Relaxed structures from a DFT study of interstitial H near the interface of amorphous Al2O3 on amorphous In3GaZn2O8

They can include metastable forms and reference structures, such as a clean host or a free molecule. Learned potentials proposed many of the starting structures, and made any amorphous part.

A periodic cell (Al104Ga20HIn60O316Zn40, charge +1), relaxed in HSE06:
541
Lattice="11 11 0 -11 11 0 0 0 26.1985" pbc="T T T"
O -3.467 9.458 0.238
O 0.327 10.051 0.198
O 0.327 21.06 0.208
O 7.534 9.471 0.25
In -2.749 3.519 0.386
In -2.757 14.522 0.39
O -5.471 7.17 0.612
O 5.533 7.182 0.613
In 2.578 3.745 0.654
In 2.576 14.743 0.655
Zn -4.07 11.22 0.796
Zn 6.92 11.232 0.8
Zn -7.404 11.329 0.767
Zn 3.605 11.333 0.767
O -1.763 5.167 1.021
Ga -5.265 5.287 1.042
O -1.756 16.162 1.033
Ga -5.259 16.299 1.043
In 3.464 7.457 1.09
O 1.312 7.703 1.135
In -1.62 9.084 1.065
O -5.011 14.191 1.134
O 5.985 14.197 1.145
In 3.462 18.459 1.092
O 1.31 18.707 1.141
In -1.62 20.095 1.079
O 3.869 5.215 1.411
In 0.096 6.004 1.407
O 3.862 16.215 1.413
In 0.1 17.004 1.422
Zn 0.056 2.402 1.61
Zn 0.057 13.415 1.611
O -1.815 2.252 1.703
O -7.733 9.663 1.745
O 3.271 9.666 1.739
O -1.814 13.256 1.702
Zn 1.333 9.703 1.939
O -7.701 13.025 1.916
O 3.305 13.03 1.917
Zn -9.67 9.71 1.951
O 1.05 3.962 2.271
O 1.053 14.963 2.285
O -1.542 7.484 2.39
O -5.144 11.125 2.423
O 5.855 11.129 2.433
O -1.543 18.49 2.402
O -2.146 10.498 2.554
O 8.86 10.497 2.584
O -10.139 11.783 2.575
O 0.867 11.781 2.556
Zn -2.537 5.721 2.72
Zn -2.535 16.727 2.724
O -4.477 5.655 2.751
In -5.642 13.124 2.766
In 5.352 13.131 2.779
O -4.474 16.661 2.755
O 3.924 7.256 3.145
O -7.092 7.254 3.15
Zn 4.128 5.16 3.412
Zn 4.108 16.169 3.408
Zn -2.122 2.704 3.531
Ga -0.677 11.081 3.477
Ga 10.328 11.078 3.513
Ga -8.656 12.528 3.472
Ga 2.346 12.521 3.461
Zn -2.124 13.716 3.527
O 0.569 6.493 3.603
In -6.75 9.428 3.58
O 0.244 9.432 3.62
In 4.267 9.436 3.565
O 0.562 17.485 3.615
O 0.252 20.43 3.64
O -3.833 12.959 3.94
O 7.158 12.965 3.942
O -1.56 4.488 4.018
O -1.558 15.494 4.032
Ga -0.799 7.726 4.093
In -3.753 10.689 4.125
In 7.262 10.697 4.146
Ga -0.797 18.727 4.105
O -4.873 8.919 4.188
O 6.136 8.931 4.2
O -6.273 14.492 4.181
O 4.714 14.508 4.204
In 0.647 4.425 4.306
Zn 2.32 7.082 4.274
O -7.494 11.325 4.286
O 3.525 11.334 4.283
In 0.64 15.42 4.328
Zn 2.305 18.092 4.288
O -0.964 1.478 4.616
In -4.589 6.888 4.565
In 6.418 6.9 4.577
O -0.949 12.478 4.589
O 2.667 5.252 4.824
O 2.649 16.26 4.831
O 1.769 2.565 4.886
O 1.78 13.56 4.876
O -2.473 7.128 4.974
O -2.465 18.128 4.994
O -8.067 8.681 5.233
O 2.936 8.681 5.211
Zn 1.175 9.466 5.366
Zn 1.179 20.476 5.393
O -2.19 10.163 5.552
O 8.835 10.17 5.58
In -4.686 13.875 5.606
In 6.328 13.872 5.62
O -4.144 4.984 5.677
O -4.152 15.986 5.675
O -0.187 8.1 5.882
O -0.166 19.081 5.891
In -2.041 4.972 6.049
Zn -6.686 11.502 6.031
O -4.668 11.484 5.963
Zn 4.339 11.487 6.03
O 6.363 11.495 5.987
In -2.055 15.996 6.057
In 3.12 3.855 6.197
In 3.169 14.849 6.157
O 0.102 4.854 6.281
O -5.827 6.936 6.27
O 5.168 6.936 6.272
O 0.09 15.822 6.326
In -1.859 12.047 6.433
Zn 1.159 1.583 6.528
In 9.16 12.041 6.486
Zn 1.199 12.545 6.491
O -6.474 13.38 6.611
O 4.54 13.364 6.616
O -2.865 13.945 6.732
O -2.878 2.943 6.757
In -2.162 8.39 6.775
In -2.123 19.404 6.808
O -9.845 10.648 6.875
O 1.244 10.622 6.857
Zn 0.353 6.575 7.053
In -7.122 8.239 7.116
In 3.872 8.259 7.09
Zn 0.36 17.564 7.073
Zn -5.133 5.464 7.309
Zn -5.138 16.46 7.308
O -0.4 2.017 7.511
O -0.359 12.862 7.517
O -1.669 6.426 7.627
O -6.694 10.275 7.59
O 4.327 10.283 7.597
O -1.667 17.428 7.65
O 2.137 13.836 7.707
O 2.132 2.812 7.751
O 1.75 7.763 7.862
O 7.154 8.75 7.897
O 1.769 18.759 7.873
O 4.159 4.701 8.046
O -3.815 8.745 7.967
In -4.58 10.747 7.963
In 6.439 10.77 7.998
O 4.176 15.695 8.07
Ga 0.936 9.471 8.217
Ga 0.924 20.471 8.235
O -2.667 11.548 8.325
O 8.359 11.552 8.399
In -6.989 13.518 8.698
In 4.011 13.531 8.687
O -0.819 9.196 8.828
In -3.225 13.773 8.828
O -0.828 20.171 8.815
O -4.175 4.812 8.919
O -5.04 12.702 8.915
In 7.792 13.771 8.854
O -4.167 15.807 8.91
O 5.957 12.709 8.951
In 0.389 14.066 8.963
In 0.381 3.004 9.113
Zn -2.363 5.591 9.242
O -6.621 8.014 9.212
O 4.321 8.009 9.177
Zn -2.366 16.591 9.274
O -1.524 14.821 9.627
O -1.552 3.842 9.711
In 6.492 8.098 9.733
Zn 2.222 7.519 9.805
O -9.169 9.643 9.842
O 1.814 9.661 9.845
In -7.037 10.08 9.846
In 3.952 10.097 9.846
Zn 2.24 18.516 9.82
In -4.452 8.143 9.86
O 3.252 12.053 9.939
In 4.69 5.227 9.998
In -1.711 10.982 10.033
O -7.691 12.043 9.982
In 4.798 16.224 10.025
O 6.057 10.111 10.172
O -4.924 10.178 10.162
In 9.289 11.092 10.178
O -0.1 1.308 10.35
O 1.82 3.777 10.39
O -2.519 7.201 10.398
Ga -0.871 8.053 10.36
O -0.175 12.343 10.352
O 1.707 14.766 10.402
O -2.552 18.236 10.389
Ga -0.891 19.079 10.356
O 0.489 6.902 10.623
Zn 1.512 11.47 10.647
O 0.479 17.929 10.629
Zn -9.442 11.451 10.675
O -6.379 14.278 10.706
O 4.565 14.275 10.707
O -2.987 12.636 10.83
Zn -5.014 12.554 10.892
Zn 5.953 12.679 10.938
O 7.977 12.684 10.88
O 3.146 6.34 11.047
O 5.918 6.516 11.049
O 3.17 17.318 11.04
O -5.019 6.514 11.126
O -1.165 9.523 11.515
Ga 2.933 13.854 11.549
O -1.189 20.531 11.548
Ga -8.005 13.833 11.578
In -1.412 13.624 11.664
In 1.349 16.36 11.841
In -1.784 2.972 11.881
In 1.387 5.33 11.854
O -7.279 9.537 12.012
O 3.768 9.518 12.026
Zn -3.157 6.423 12.154
H -4.12 15.526 12.182
Zn -3.299 17.789 12.192
In -6.541 7.48 12.281
In 4.451 7.459 12.286
O -8.881 12.37 12.314
O 2.084 12.375 12.284
O -0.151 3.982 12.439
O -0.338 15.108 12.41
O -3.051 4.555 12.609
O -3.304 15.796 12.616
O -4.796 8.538 12.73
O -5.609 12.223 12.675
O 5.387 12.173 12.681
O 2.925 4.169 12.844
O 6.268 8.412 12.771
Zn -5.49 10.329 12.806
Zn 5.578 10.271 12.764
O 2.832 15.153 12.845
O -0.967 1.419 13.32
Ga -1.081 8.994 13.305
O -0.888 12.326 13.314
Ga -1.067 20.04 13.345
O -2.313 7.612 13.497
Ga 0.856 1.467 13.608
O -2.273 18.648 13.595
In 2.497 9.436 13.682
In -8.531 9.453 13.665
Ga 0.919 12.437 13.663
O 0.627 8.417 13.751
O 0.622 19.416 13.758
O 0.853 5.699 13.986
O 3.421 7.524 14.022
O 0.823 16.701 13.978
O 3.399 18.523 14.003
Al -0.115 15.254 14.128
Al -0.046 4.228 14.165
Ga -5.059 13.034 14.203
Ga 5.894 13.032 14.195
O -5.302 14.88 14.23
O 5.659 14.876 14.213
Al -3.496 4.214 14.28
Zn 3.851 4.458 14.411
O -3.251 13.449 14.423
Al -3.471 15.254 14.355
Zn 3.836 15.495 14.357
O 7.697 13.418 14.457
In -3.884 8.516 14.598
O -9.631 10.976 14.565
O 1.437 10.969 14.593
O 0.951 2.905 14.749
In 7.123 8.515 14.678
O 6.326 10.435 14.68
O -4.631 10.478 14.681
O 0.893 13.933 14.722
O -1.567 9.954 14.834
Al 0.733 7.104 14.948
O 9.431 9.977 14.877
O -1.645 15.579 14.939
O -1.559 4.491 15.038
Al 0.726 18.104 14.95
In -1.858 12.087 15.208
In 9.147 12.112 15.227
O -3.73 5.694 15.354
O -3.755 16.735 15.405
O -7.938 9.379 15.727
O 3.077 9.373 15.752
O 4.048 5.776 15.932
Al -2.036 5.965 15.949
O -0.811 7.263 15.856
Al -7.37 7.628 15.852
Al 3.632 7.629 15.879
O -5.385 7.681 15.947
O -5.726 12.59 15.927
O 5.23 12.573 15.916
O 4.045 16.767 15.907
O -0.795 18.273 15.895
O 5.61 7.695 15.999
Al -2.051 17.01 15.968
O 1.91 6.877 16.209
O 1.913 17.869 16.198
O 3.024 3.539 16.287
Al -1.237 8.971 16.309
Al -9.169 10.537 16.272
Al 1.85 10.529 16.309
Al -4.846 11.072 16.303
Al 6.131 11.07 16.295
O 2.992 14.533 16.275
Al -1.227 19.981 16.343
Al -5.238 5.859 16.397
Al 5.75 5.876 16.449
Al 1.226 2.654 16.514
Al 1.201 13.673 16.49
O -2.931 8.494 16.617
O -0.611 2.082 16.69
Al 2.37 5.2 16.713
O 8.082 8.48 16.667
O -0.639 13.104 16.66
Al 2.369 16.198 16.706
O -3.168 11.43 16.792
O 7.807 11.427 16.785
O 0.289 9.729 16.941
O -8.94 12.156 16.885
O 2.016 12.171 16.896
Al 4.53 13.877 16.948
O 0.3 20.736 16.946
O 0.652 4.33 17.04
Al -6.45 13.874 16.965
O 0.629 15.328 17.049
O -5.262 15.192 17.24
O 5.733 15.183 17.215
Al -1.222 3.597 17.398
O -5.506 9.853 17.391
O 5.493 9.864 17.417
O -2.113 5.176 17.532
Al -4.469 8.282 17.49
Al 6.529 8.292 17.532
Al -1.232 14.581 17.452
O -2.115 16.159 17.517
O 8.043 13.904 17.831
O -7.163 7.759 17.862
O 3.833 7.764 17.884
O -2.966 13.901 17.865
O -4.385 6.416 17.961
O -4.383 17.421 18.002
Al -3.74 4.473 18.111
Al -3.737 15.477 18.135
O -8.409 10.276 18.218
O 2.579 10.287 18.209
Al -6.919 9.413 18.339
Al 7.904 12.249 18.345
Al 4.071 9.421 18.351
Al -3.091 12.241 18.358
O 4.194 13.052 18.448
O 2.534 5.323 18.463
O -6.793 13.042 18.456
O 2.531 16.319 18.456
Al 0.817 9.644 18.684
Al -8.46 12.151 18.716
Al 2.528 12.168 18.721
Al 0.836 20.641 18.681
O 1.424 2.594 18.805
O 1.413 13.601 18.84
Al 2.688 6.981 18.97
Al 2.696 17.979 18.957
Al 1.091 4.392 19.092
Al 1.093 15.396 19.104
O -0.8 3.518 19.186
O 1.314 8.029 19.176
O -4.203 8.558 19.244
O -4.54 11.625 19.165
O 6.459 11.642 19.171
O -0.812 14.513 19.221
O 1.317 19.019 19.169
O 6.799 8.566 19.277
O -0.862 9.119 19.278
O -0.855 20.117 19.271
O -1.674 11.907 19.369
O 9.324 11.905 19.353
Al -0.119 1.872 19.536
O 0.026 5.781 19.451
O 0.019 16.777 19.455
O -10.218 11.229 19.561
O 0.777 11.228 19.578
Al -0.119 12.873 19.573
Al -3.806 6.829 19.692
Al -3.803 17.835 19.724
O -3.518 4.777 19.866
Al -0.355 7.465 19.915
O -3.509 15.78 19.889
Al -0.348 18.466 19.916
Al -1.581 5.069 19.953
O -2.094 6.837 20.029
Al -5.933 12.574 19.973
Al 5.062 12.584 19.966
Al -1.581 16.072 19.985
O -2.089 17.841 20.049
O -6.491 9.394 20.134
O 4.504 9.402 20.142
Al -4.643 10.019 20.287
Al 6.353 10.036 20.299
Al -1.534 10.379 20.268
Al 9.465 10.38 20.258
O -7.66 11.916 20.401
O 3.341 11.92 20.397
O 3.414 6.807 20.561
O 3.412 17.806 20.555
O 1.819 4.34 20.909
O -5.09 6.426 20.874
O 5.912 6.427 20.899
O 1.814 15.348 20.919
O -5.105 13.872 20.973
O 5.89 13.879 20.966
O -3.048 10.236 21.06
O 7.954 10.248 21.063
O 0.428 1.925 21.274
Al -6.197 7.803 21.293
Al 4.802 7.807 21.304
O 0.425 12.923 21.303
Al -4.889 15.67 21.341
Al 6.113 15.675 21.325
O -5.447 11.404 21.384
O 5.55 11.414 21.387
Al -7.225 10.517 21.475
Al 3.773 10.527 21.479
Al -10.066 11.213 21.465
Al 0.931 11.209 21.487
O -1.184 4.659 21.628
O 0.128 7.454 21.627
O -8.939 9.852 21.551
O 2.062 9.854 21.558
O 0.135 18.453 21.628
Al 2.921 5.525 21.656
O -0.613 10.426 21.748
O 10.392 10.427 21.734
O -1.179 15.66 21.653
Al 2.921 16.531 21.659
O -4.862 8.829 21.956
O 6.135 8.842 21.966
Al 1.349 3.121 22.091
Al 1.352 14.127 22.103
O 4.336 4.598 22.225
O 4.335 15.602 22.221
Al -4.514 12.713 22.304
Al 6.485 12.727 22.299
Al 1.675 8.176 22.393
Al 1.676 19.181 22.394
Al 0.083 5.777 22.52
Al 0.089 16.782 22.539
O -7.403 8.289 22.582
O 3.594 8.288 22.589
Al -3.474 9.602 22.646
Al 7.531 9.611 22.649
O -2.855 13.314 22.699
O 8.144 13.319 22.693
O -3.845 4.875 22.832
O 1.855 6.325 22.808
O -3.843 15.873 22.846
O 1.862 17.333 22.818
Al -2.198 4.128 22.984
O -8.267 13.432 23.015
O 2.735 13.434 23.018
Al -2.203 15.12 22.994
O 0.609 4.066 23.334
O -7.043 10.936 23.285
O 3.958 10.941 23.289
O 0.619 15.074 23.348
Al -0.591 9.998 23.437
O -10.011 11.432 23.43
O 0.994 11.429 23.443
Al -0.582 21.011 23.427
O -2.065 8.909 23.465
Al -6.883 14.41 23.522
Al 4.117 14.417 23.521
O -2.056 19.919 23.46
O -3.995 11.1 23.561
O 7.011 11.108 23.566
O -5.441 13.397 23.691
O 5.559 13.403 23.689
O -1.228 5.898 23.752
O -1.218 16.91 23.769
O 0.708 8.816 23.859
Al -8.377 11.869 23.876
Al 2.627 11.874 23.885
O 0.71 19.822 23.862
O -6.036 6.447 24.094
O 4.97 6.455 24.095
Al -4.492 5.767 24.237
Al -6.903 7.912 24.212
Al 4.103 7.92 24.215
Al -4.485 16.781 24.245
Al -5.615 10.808 24.334
Al 5.389 10.82 24.335
Al -2.484 12.507 24.256
Al 8.511 12.508 24.251
Al -1.802 7.386 24.408
Al -1.796 18.402 24.412
O -1.677 3.369 24.603
O -1.198 11.322 24.564
O 9.804 11.328 24.559
O -1.676 14.369 24.608
O -3.492 7.119 24.837
O -5.658 9.105 24.806
O 5.343 9.118 24.812
O -3.489 18.139 24.836
Al 0.059 3.825 24.965
Al 0.057 14.83 24.974
O 2.778 8.05 25.348
O -7.011 14.383 25.304
O 3.986 14.389 25.304
O 2.774 19.05 25.349
Al 0.507 0.591 25.351
Al 0.51 11.59 25.352
O -8.674 11.6 25.548
O -4.433 4.619 25.583
Al 0.977 8.402 25.617
O 2.328 11.607 25.557
O -3.563 12.791 25.646
O 7.437 12.796 25.647
Al -5.339 13.569 25.592
Al 5.666 13.59 25.591
O -4.418 15.643 25.597
Al 0.974 19.41 25.623
O -0.781 7.771 25.784
Al -4.503 8.211 25.812
Al 6.501 8.225 25.817
O -5.833 11.754 25.824
O 5.17 11.767 25.825
O -0.784 18.787 25.793
O 0.434 2.307 25.852
O 0.432 13.308 25.853
O 1.005 4.917 25.977
O 1.004 15.918 25.989
